Relaxed structures from a DFT study of the reaction O-H* + SiH2(NEt2)2 → O-SiH(NEt2)2* + H2 (first ligand exchange) on α-cristobalite SiO2(101) with 4.9 single silanols per nm²

They can include metastable forms, forms that only their symmetry keeps from distorting, and reference structures, such as a clean host or a free molecule. Many lattices were held, and may come from another functional. Learned potentials proposed many of the starting structures, and made any amorphous part.

A slab (8 C, 36 H, 2 N, 64 O and 33 Si atoms), relaxed in r2SCAN+rVV10 with the first 40 atoms held:
143
Lattice="12.8567 0 0 -2.0524 12.6918 0 0 0 27.5" pbc="T T F"
H 7.08 2.814 6
H 3.353 5.987 6
H -0.375 9.16 6
H 8.755 12.333 6
H 1.73 0.184 6.474
H 10.859 3.357 6.474
H 7.132 6.53 6.474
H 3.405 9.703 6.474
O 5.86 1.102 7.332
O 2.133 4.275 7.332
O 11.262 7.448 7.332
O 7.535 10.621 7.332
Si 6.589 2.542 7.355
Si 2.862 5.715 7.355
Si -0.866 8.888 7.355
Si 8.264 12.061 7.355
Si 2.254 0.295 7.843
O 9.267 0.518 7.773
Si 11.383 3.467 7.843
O 5.539 3.691 7.773
Si 7.656 6.64 7.843
O 1.812 6.864 7.773
Si 3.929 9.813 7.843
O 10.941 10.037 7.773
O 0 2.816 7.898
O 9.129 5.989 7.898
O 5.402 9.162 7.898
O 1.675 12.335 7.898
Si 5.232 0.017 8.345
O 2.383 1.84 8.29
Si 1.505 3.19 8.345
O 11.512 5.013 8.29
Si 10.634 6.363 8.345
O 7.785 8.186 8.29
Si 6.907 9.536 8.345
O 4.058 11.358 8.29
O 7.806 2.577 8.414
O 4.078 5.75 8.414
O 0.351 8.923 8.414
O 9.481 12.096 8.414
Si 10.775 11.238 8.847
Si 9.108 1.721 8.853
O 10.409 2.678 8.864
Si 5.377 4.891 8.859
O 6.681 5.845 8.866
Si 1.65 8.066 8.856
O 2.956 9.019 8.866
O -0.773 12.187 8.868
O 5.236 0.636 9.844
O 1.525 3.854 9.809
O 10.674 7.004 9.823
O 6.953 10.163 9.826
O 10.519 10.655 10.33
O 8.936 1.157 10.357
O 5.179 4.329 10.365
O 1.453 7.506 10.361
O 0.129 2.133 11.212
O 9.208 5.325 11.21
O 5.483 8.484 11.22
Si 4.607 0.368 11.311
Si 0.876 3.572 11.25
Si 9.995 6.74 11.255
Si 6.272 9.902 11.258
O 1.759 11.646 11.254
O -0.177 4.748 11.601
O 8.97 7.94 11.589
O 5.26 11.116 11.57
O 3.594 1.566 11.704
Si 9.413 1.367 11.892
Si 5.652 4.518 11.906
Si 1.916 7.694 11.903
Si 11.031 10.842 11.851
O -0.361 10.186 12.003
O 10.892 0.773 12.143
O 7.136 3.926 12.131
O 3.396 7.1 12.136
O -1.671 12.4 12.244
O 9.515 2.932 12.288
O 2.056 3.625 12.345
O 5.759 6.083 12.308
O 2.004 9.247 12.336
O 5.78 0.346 12.427
Si 12.45 1.115 12.365
Si 8.68 4.308 12.366
O 11.146 6.75 12.395
Si 4.942 7.473 12.374
O 7.418 9.907 12.4
Si 1.155 10.623 12.356
Si -0.395 5.873 12.746
Si 8.742 9.049 12.748
O 8.361 0.574 12.824
Si 3.332 2.734 12.803
O 0.879 6.866 12.835
O 10.001 10.064 12.832
Si 5.083 12.211 12.757
O 4.629 3.709 12.865
O -0.141 1.816 13.814
O 8.901 5.038 13.814
O 5.151 8.205 13.821
O 1.266 11.346 13.788
H 0.792 1.844 14.094
O 2.853 2.148 14.229
H 9.802 4.981 14.164
O -0.738 5.154 14.169
H 8.677 7.363 14.214
H 6.054 8.191 14.17
O 8.439 8.3 14.164
H 4.914 10.486 14.156
O 4.987 11.45 14.184
H -0.404 4.257 14.295
H 3.233 1.386 14.749
H -0.168 8.523 14.676
H 5.554 1.514 14.85
H -1.435 9.699 14.985
H -0.884 12.06 14.953
H 2.777 9.207 15.124
Si 0.474 11.548 15.222
H 1.835 7.767 15.517
C -0.644 9.118 15.473
H 3.178 11.871 15.57
C 5.645 1.246 15.906
C 2.355 8.627 15.95
N 3.41 0.116 16.015
H 10.798 7.589 15.995
H 6.706 1.086 16.116
N 0.303 10.074 16.065
C 2.813 12.669 16.22
H 5.309 2.098 16.503
C -1.28 8.179 16.485
H 3.184 8.243 16.552
H 1.694 1.071 16.717
C 1.422 9.484 16.8
H -0.555 7.476 16.905
C 2.704 0.851 17.082
H 3.195 1.822 17.215
H 11.12 8.742 17.304
H 1.988 10.302 17.257
H 3.02 12.357 17.252
H 1.028 8.89 17.635
H 0.046 11.853 18.292
C 2.612 0.118 18.414
H 1.546 12.617 18.842
H 2.054 0.718 19.136

A slab (8 C, 36 H, 2 N, 64 O and 33 Si atoms), relaxed in r2SCAN+rVV10 with the first 40 atoms held:
143
Lattice="12.8567 0 0 -2.0524 12.6918 0 0 0 27.5" pbc="T T F"
H 7.08 2.814 6
H 3.353 5.987 6
H -0.375 9.16 6
H 8.755 12.333 6
H 1.73 0.184 6.474
H 10.859 3.357 6.474
H 7.132 6.53 6.474
H 3.405 9.703 6.474
O 5.86 1.102 7.332
O 2.133 4.275 7.332
O 11.262 7.448 7.332
O 7.535 10.621 7.332
Si 6.589 2.542 7.355
Si 2.862 5.715 7.355
Si -0.866 8.888 7.355
Si 8.264 12.061 7.355
Si 2.254 0.295 7.843
O 9.267 0.518 7.773
Si 11.383 3.467 7.843
O 5.539 3.691 7.773
Si 7.656 6.64 7.843
O 1.812 6.864 7.773
Si 3.929 9.813 7.843
O 10.941 10.037 7.773
O 0 2.816 7.898
O 9.129 5.989 7.898
O 5.402 9.162 7.898
O 1.675 12.335 7.898
Si 5.232 0.017 8.345
O 2.383 1.84 8.29
Si 1.505 3.19 8.345
O 11.512 5.013 8.29
Si 10.634 6.363 8.345
O 7.785 8.186 8.29
Si 6.907 9.536 8.345
O 4.058 11.358 8.29
O 7.806 2.577 8.414
O 4.078 5.75 8.414
O 0.351 8.923 8.414
O 9.481 12.096 8.414
Si 10.775 11.238 8.847
Si 9.109 1.721 8.853
O 10.409 2.679 8.864
Si 5.377 4.891 8.859
O 6.681 5.845 8.866
Si 1.651 8.066 8.855
O 2.955 9.019 8.866
O -0.773 12.187 8.868
O 5.239 0.639 9.843
O 1.522 3.854 9.809
O 10.674 7.004 9.823
O 6.952 10.165 9.825
O 10.519 10.654 10.331
O 8.94 1.156 10.356
O 5.179 4.326 10.364
O 1.456 7.504 10.361
O 0.127 2.136 11.218
O 9.203 5.329 11.211
O 5.484 8.488 11.223
O 1.759 11.65 11.247
Si 4.607 0.372 11.309
Si 0.874 3.575 11.252
Si 9.993 6.743 11.255
Si 6.273 9.906 11.258
O -0.177 4.753 11.605
O 8.97 7.946 11.585
O 5.261 11.12 11.573
O 3.594 1.568 11.702
Si 9.415 1.369 11.892
Si 5.651 4.516 11.906
Si 1.919 7.697 11.902
Si 11.033 10.841 11.851
O -0.359 10.184 12
O 7.135 3.923 12.132
O 3.398 7.103 12.144
O 10.892 0.774 12.15
O -1.67 12.4 12.242
O 9.518 2.935 12.283
O 2.056 3.63 12.344
O 5.76 6.081 12.303
O 2.009 9.251 12.33
Si 1.158 10.624 12.348
O 5.777 0.348 12.428
Si 12.451 1.114 12.37
Si 8.679 4.309 12.365
O 11.143 6.754 12.395
Si 4.947 7.473 12.376
O 7.421 9.916 12.398
Si -0.395 5.881 12.747
Si 8.742 9.053 12.747
O 8.359 0.581 12.823
Si 3.33 2.735 12.802
O 0.879 6.875 12.836
O 10.007 10.06 12.836
Si 5.082 12.217 12.757
O 4.628 3.709 12.866
O -0.136 1.808 13.82
O 8.9 5.036 13.814
O 5.167 8.199 13.824
O 1.268 11.351 13.778
H 0.8 1.848 14.091
O 2.843 2.148 14.225
H 9.803 4.982 14.161
O -0.739 5.169 14.174
H 8.679 7.368 14.215
H 6.074 8.183 14.164
O 8.428 8.3 14.159
H 4.942 10.493 14.162
O 4.985 11.458 14.187
H -0.392 4.279 14.311
H 3.21 1.376 14.744
H -1.18 9.508 14.793
H 5.517 1.572 14.864
H 0.003 8.237 15.028
H -0.896 11.971 14.962
H 3.004 9.534 15.229
Si 0.485 11.514 15.219
H 2.177 7.986 15.392
C -0.544 9.035 15.551
H 3.172 11.917 15.554
C 5.603 1.292 15.917
N 3.383 0.118 16.001
C 2.588 8.829 15.954
H 6.665 1.143 16.132
N 0.391 10.041 16.071
C 4.841 0.008 16.212
H 10.752 7.686 16.182
H 5.253 2.133 16.522
H 3.409 8.447 16.568
C 11.418 8.433 16.624
H 1.644 1.034 16.696
C 1.527 9.503 16.819
C 2.658 0.837 17.066
H 10.805 9.207 17.093
H 3.127 1.818 17.201
H 2.998 12.379 17.241
H -0.858 7.933 17.404
H 1.981 10.325 17.384
H 1.153 8.796 17.57
H 0.035 11.823 18.274
C 2.575 0.102 18.397
H 1.51 12.628 18.835
H 1.994 0.689 19.114

A slab (8 C, 36 H, 2 N, 64 O and 33 Si atoms), relaxed in r2SCAN+rVV10 with the first 40 atoms held:
143
Lattice="12.8567 0 0 -2.0524 12.6918 0 0 0 27.5" pbc="T T F"
H 7.08 2.814 6
H 3.353 5.987 6
H -0.375 9.16 6
H 8.755 12.333 6
H 1.73 0.184 6.474
H 10.859 3.357 6.474
H 7.132 6.53 6.474
H 3.405 9.703 6.474
O 5.86 1.102 7.332
O 2.133 4.275 7.332
O 11.262 7.448 7.332
O 7.535 10.621 7.332
Si 6.589 2.542 7.355
Si 2.862 5.715 7.355
Si -0.866 8.888 7.355
Si 8.264 12.061 7.355
Si 2.254 0.295 7.843
O 9.267 0.518 7.773
Si 11.383 3.467 7.843
O 5.539 3.691 7.773
Si 7.656 6.64 7.843
O 1.812 6.864 7.773
Si 3.929 9.813 7.843
O 10.941 10.037 7.773
O 0 2.816 7.898
O 9.129 5.989 7.898
O 5.402 9.162 7.898
O 1.675 12.335 7.898
Si 5.232 0.017 8.345
O 2.383 1.84 8.29
Si 1.505 3.19 8.345
O 11.512 5.013 8.29
Si 10.634 6.363 8.345
O 7.785 8.186 8.29
Si 6.907 9.536 8.345
O 4.058 11.358 8.29
O 7.806 2.577 8.414
O 4.078 5.75 8.414
O 0.351 8.923 8.414
O 9.481 12.096 8.414
Si 10.775 11.238 8.847
Si 9.108 1.721 8.852
O 10.409 2.678 8.864
Si 5.376 4.891 8.859
O 6.681 5.845 8.866
Si 1.65 8.066 8.856
O 2.955 9.019 8.866
O -0.774 12.188 8.868
O 5.231 0.635 9.845
O 1.527 3.861 9.805
O 10.673 7.003 9.824
O 6.957 10.16 9.826
O 10.526 10.65 10.33
O 8.934 1.157 10.355
O 5.179 4.33 10.367
O 1.449 7.505 10.361
O 0.125 2.14 11.198
Si 0.874 3.577 11.245
O 9.198 5.331 11.211
O 5.477 8.486 11.219
Si 4.606 0.368 11.315
Si 9.992 6.744 11.255
Si 6.271 9.901 11.256
O 1.754 11.649 11.26
O -0.178 4.754 11.598
O 8.971 7.948 11.587
O 5.263 11.12 11.558
O 3.596 1.565 11.72
Si 9.412 1.371 11.89
Si 5.647 4.521 11.909
Si 1.912 7.694 11.902
Si 11.031 10.846 11.851
O -0.362 10.189 12.021
O 10.891 0.779 12.14
O 7.131 3.928 12.138
O 3.391 7.097 12.134
O -1.671 12.409 12.228
O 9.513 2.936 12.282
O 2.054 3.627 12.339
O 5.756 6.086 12.309
O 2.005 9.247 12.333
O 5.782 0.339 12.428
Si 12.45 1.122 12.353
Si 8.676 4.312 12.366
O 11.141 6.749 12.396
Si 4.936 7.474 12.373
O 7.412 9.905 12.402
Si 1.157 10.623 12.363
Si -0.398 5.875 12.745
Si 8.742 9.054 12.749
O 8.362 0.577 12.822
Si 3.326 2.739 12.811
O 0.873 6.871 12.837
O 9.995 10.076 12.833
Si 5.089 12.209 12.751
O 4.623 3.715 12.87
O -0.134 1.825 13.799
O 8.902 5.039 13.815
O 5.139 8.209 13.82
O 1.284 11.337 13.8
H 0.803 1.863 14.066
H 4.916 10.476 14.141
O 2.831 2.168 14.238
H 9.805 4.985 14.161
O -0.74 5.152 14.167
H 8.682 7.366 14.212
H 6.041 8.196 14.172
O 8.448 8.303 14.165
O 5.011 11.437 14.173
H -0.408 4.253 14.288
H 3.189 1.411 14.786
H 5.52 1.551 14.785
H -0.225 8.486 14.785
H -0.901 12.016 14.858
H -1.475 9.697 15.024
H 2.727 9.178 15.174
Si 0.45 11.547 15.208
H 3.132 11.883 15.397
C -0.696 9.131 15.545
H 1.776 7.761 15.628
C 5.644 1.231 15.823
N 3.394 0.118 16.007
H 6.709 1.046 15.983
C 2.305 8.633 16.024
N 0.266 10.1 16.09
C 2.81 12.647 16.104
H 10.716 7.66 16.15
H 1.074 1.618 16.363
H 5.344 2.056 16.473
H 3.134 8.267 16.637
C 11.508 8.259 16.606
C 1.382 9.528 16.845
H 0.776 0.058 17.144
H -0.638 7.566 17.063
H 3.062 12.282 17.111
C 2.849 0.721 17.238
C 1.354 0.983 17.206
H 1.956 10.358 17.269
H 3.373 1.669 17.405
H 11.065 8.874 17.394
H 0.986 8.97 17.703
H 3.09 0.074 18.097
H 1.061 1.496 18.125

A slab (8 C, 36 H, 2 N, 64 O and 33 Si atoms), relaxed in r2SCAN+rVV10 with the first 40 atoms held:
143
Lattice="12.8567 0 0 -2.0524 12.6918 0 0 0 27.5" pbc="T T F"
H 7.08 2.814 6
H 3.353 5.987 6
H -0.375 9.16 6
H 8.755 12.333 6
H 1.73 0.184 6.474
H 10.859 3.357 6.474
H 7.132 6.53 6.474
H 3.405 9.703 6.474
O 5.86 1.102 7.332
O 2.133 4.275 7.332
O 11.262 7.448 7.332
O 7.535 10.621 7.332
Si 6.589 2.542 7.355
Si 2.862 5.715 7.355
Si -0.866 8.888 7.355
Si 8.264 12.061 7.355
Si 2.254 0.294 7.843
O 9.266 0.518 7.774
Si 11.383 3.467 7.843
O 5.539 3.691 7.774
Si 7.656 6.64 7.843
O 1.812 6.864 7.774
Si 3.929 9.813 7.843
O 10.942 10.037 7.774
O 0 2.816 7.898
O 9.129 5.989 7.898
O 5.402 9.162 7.898
O 1.675 12.335 7.898
Si 5.232 0.017 8.345
O 2.383 1.84 8.29
Si 1.505 3.19 8.345
O 11.512 5.013 8.29
Si 10.634 6.363 8.345
O 7.785 8.186 8.29
Si 6.907 9.536 8.345
O 4.058 11.358 8.29
O 7.806 2.577 8.414
O 4.078 5.75 8.414
O 0.351 8.923 8.414
O 9.48 12.096 8.414
Si 10.775 11.238 8.847
Si 9.109 1.721 8.853
O 10.409 2.678 8.865
Si 5.377 4.891 8.86
O 6.681 5.846 8.866
Si 1.65 8.065 8.855
O 2.955 9.019 8.867
O -0.774 12.188 8.869
O 5.238 0.638 9.843
O 1.524 3.855 9.809
O 10.671 7.005 9.823
O 6.953 10.163 9.826
O 10.524 10.652 10.33
O 8.939 1.154 10.356
O 5.181 4.33 10.367
O 1.452 7.501 10.359
O 0.119 2.146 11.219
O 9.199 5.333 11.213
O 5.478 8.488 11.221
O 1.748 11.657 11.25
Si 4.604 0.375 11.309
Si 0.873 3.581 11.252
Si 9.989 6.747 11.255
Si 6.268 9.906 11.257
O -0.173 4.764 11.602
O 8.968 7.951 11.587
O 5.258 11.121 11.567
O 3.594 1.575 11.702
Si 9.412 1.369 11.892
Si 5.65 4.521 11.909
Si 1.915 7.699 11.9
Si 11.032 10.846 11.85
O -0.362 10.186 12.016
O 7.133 3.928 12.14
O 3.393 7.099 12.14
O 10.89 0.774 12.151
O -1.669 12.407 12.232
O 9.515 2.935 12.279
O 2.054 3.632 12.347
O 5.757 6.086 12.308
O 2.014 9.255 12.315
O 5.774 0.346 12.428
Si 12.449 1.118 12.368
Si 8.679 4.31 12.368
O 11.138 6.757 12.396
Si 4.939 7.475 12.375
O 7.412 9.912 12.402
Si 1.159 10.625 12.351
Si -0.398 5.889 12.746
Si 8.74 9.059 12.748
O 8.357 0.581 12.822
Si 3.329 2.739 12.804
O 0.871 6.888 12.839
O 9.998 10.075 12.833
Si 5.081 12.216 12.754
O 4.626 3.715 12.869
O -0.138 1.805 13.822
O 8.907 5.032 13.818
O 5.148 8.208 13.822
O 1.282 11.337 13.787
H 0.798 1.843 14.093
O 2.847 2.15 14.227
H 9.813 4.982 14.159
O -0.742 5.173 14.171
H 8.695 7.38 14.223
H 6.053 8.2 14.167
O 8.441 8.311 14.165
H 4.911 10.489 14.152
O 4.991 11.452 14.181
H -0.379 4.29 14.317
H 3.217 1.379 14.745
H 5.518 1.588 14.896
H -1.395 9.618 14.906
H -0.898 12.027 14.919
H 2.799 9.27 15.143
Si 0.463 11.53 15.205
H 1.785 7.844 15.373
H -0.434 8.224 15.354
H 3.16 11.903 15.499
C -0.824 9.181 15.733
C 5.623 1.258 15.934
C 2.327 8.636 15.899
N 3.39 0.111 15.994
H 6.686 1.084 16.119
N 0.287 10.078 16.072
C 2.795 12.666 16.189
H 3.12 8.163 16.486
H 5.298 2.075 16.584
H 10.282 8.265 16.612
H 1.653 0.994 16.727
C 1.396 9.452 16.79
C 11.092 8.939 16.905
C 2.679 0.821 17.073
H 3.129 1.814 17.191
H 10.648 9.883 17.234
H 3.009 12.304 17.203
H 1.967 10.238 17.297
H 0.986 8.817 17.586
H -1.244 8.491 17.756
H 0.131 11.803 18.308
C 2.645 0.097 18.413
H 1.592 12.657 18.833
H 2.061 0.674 19.134

A slab (8 C, 36 H, 2 N, 64 O and 33 Si atoms), relaxed in r2SCAN+rVV10 with the first 40 atoms held:
143
Lattice="12.8567 0 0 -2.0524 12.6918 0 0 0 27.5" pbc="T T F"
H 7.08 2.814 6
H 3.353 5.987 6
H -0.375 9.16 6
H 8.755 12.333 6
H 1.73 0.184 6.474
H 10.859 3.357 6.474
H 7.132 6.53 6.474
H 3.405 9.703 6.474
O 5.86 1.102 7.332
O 2.133 4.275 7.332
O 11.262 7.448 7.332
O 7.535 10.621 7.332
Si 6.589 2.542 7.355
Si 2.862 5.715 7.355
Si -0.866 8.888 7.355
Si 8.264 12.061 7.355
Si 2.254 0.294 7.843
O 9.266 0.518 7.774
Si 11.383 3.467 7.843
O 5.539 3.691 7.774
Si 7.656 6.64 7.843
O 1.812 6.864 7.774
Si 3.929 9.813 7.843
O 10.942 10.037 7.774
O 0 2.816 7.898
O 9.129 5.989 7.898
O 5.402 9.162 7.898
O 1.675 12.335 7.898
Si 5.232 0.017 8.345
O 2.383 1.84 8.29
Si 1.505 3.19 8.345
O 11.512 5.013 8.29
Si 10.634 6.363 8.345
O 7.785 8.186 8.29
Si 6.907 9.536 8.345
O 4.058 11.358 8.29
O 7.806 2.577 8.414
O 4.078 5.75 8.414
O 0.351 8.923 8.414
O 9.48 12.096 8.414
Si 9.108 1.722 8.851
O 10.409 2.678 8.866
Si 5.377 4.888 8.854
O 6.678 5.847 8.867
Si 1.652 8.069 8.862
O 2.957 9.02 8.865
Si 10.777 11.238 8.853
O -0.774 12.191 8.868
O 5.253 0.666 9.814
O 1.53 3.832 9.825
O 10.657 7.005 9.824
O 6.912 10.164 9.832
O 5.182 4.275 10.337
O 10.549 10.673 10.35
O 8.932 1.155 10.354
O 1.47 7.545 10.384
Si 4.57 0.417 11.248
O 0.066 2.177 11.243
O 9.155 5.37 11.228
O 1.75 11.683 11.236
Si 0.857 3.592 11.265
Si 9.967 6.772 11.258
O 5.452 8.543 11.307
Si 6.247 9.955 11.285
O 3.534 1.619 11.554
O -0.156 4.808 11.589
O 8.963 7.993 11.586
O 5.249 11.186 11.596
Si 9.399 1.393 11.886
Si 5.639 4.499 11.876
Si 1.915 7.748 11.934
Si 11.05 10.875 11.877
O 7.119 3.91 12.147
O -0.335 10.254 12.063
O 10.86 0.774 12.169
O 9.521 2.963 12.25
O 5.741 6.072 12.199
O 3.379 7.127 12.201
O -1.681 12.441 12.264
O 5.742 0.483 12.359
Si 12.413 1.136 12.386
O 2.008 3.603 12.404
Si 8.659 4.323 12.369
O 11.117 6.769 12.397
Si 4.943 7.459 12.409
O 2.017 9.302 12.375
O 7.423 9.983 12.398
Si 1.185 10.694 12.404
Si 3.322 2.711 12.733
Si -0.405 5.92 12.743
Si 8.735 9.105 12.745
Si 5.014 12.319 12.726
O 8.33 0.634 12.83
O 4.594 3.71 12.832
O 0.847 6.938 12.849
O 10.011 10.094 12.848
O -0.196 1.821 13.849
O 8.885 5.015 13.833
O 1.296 11.494 13.803
O 5.213 8.02 13.907
H 3.22 0.98 14.137
O 2.989 1.924 14.123
O 4.754 11.604 14.142
H 0.724 1.794 14.157
H 9.794 4.97 14.165
O -0.743 5.176 14.155
H 8.688 7.443 14.25
H 6.136 8.18 14.151
O 8.391 8.357 14.154
H -0.398 4.281 14.271
H 1.924 11.244 14.565
H 7.615 11.817 14.876
H 1.302 8.987 15.055
H 3.821 9.394 15.077
H 5.605 0.78 15.519
Si 4.193 12.14 15.588
H 7.711 2.214 15.693
H 2.266 7.669 15.72
H 9.349 1.593 15.901
C 1.957 8.704 15.882
C 3.191 9.591 15.946
H 8.487 10.666 15.907
N 2.88 11.038 15.941
C 7.823 11.536 15.913
H 6.089 10.305 16.198
C 8.454 1.915 16.438
H 8.357 12.362 16.39
N 5.518 12.256 16.644
C 6.531 11.2 16.652
H 1.372 8.734 16.805
H 3.785 9.325 16.833
H 0.987 11.01 16.846
H 1.813 12.554 16.89
H 8.705 2.801 17.03
C 1.966 11.475 17.014
C 7.905 0.808 17.337
H 6.76 10.933 17.695
H 7.014 1.185 17.855
H 8.631 0.566 18.123
C 2.449 11.184 18.428
H 2.522 10.11 18.616
H 3.436 11.624 18.602
H 1.751 11.602 19.157
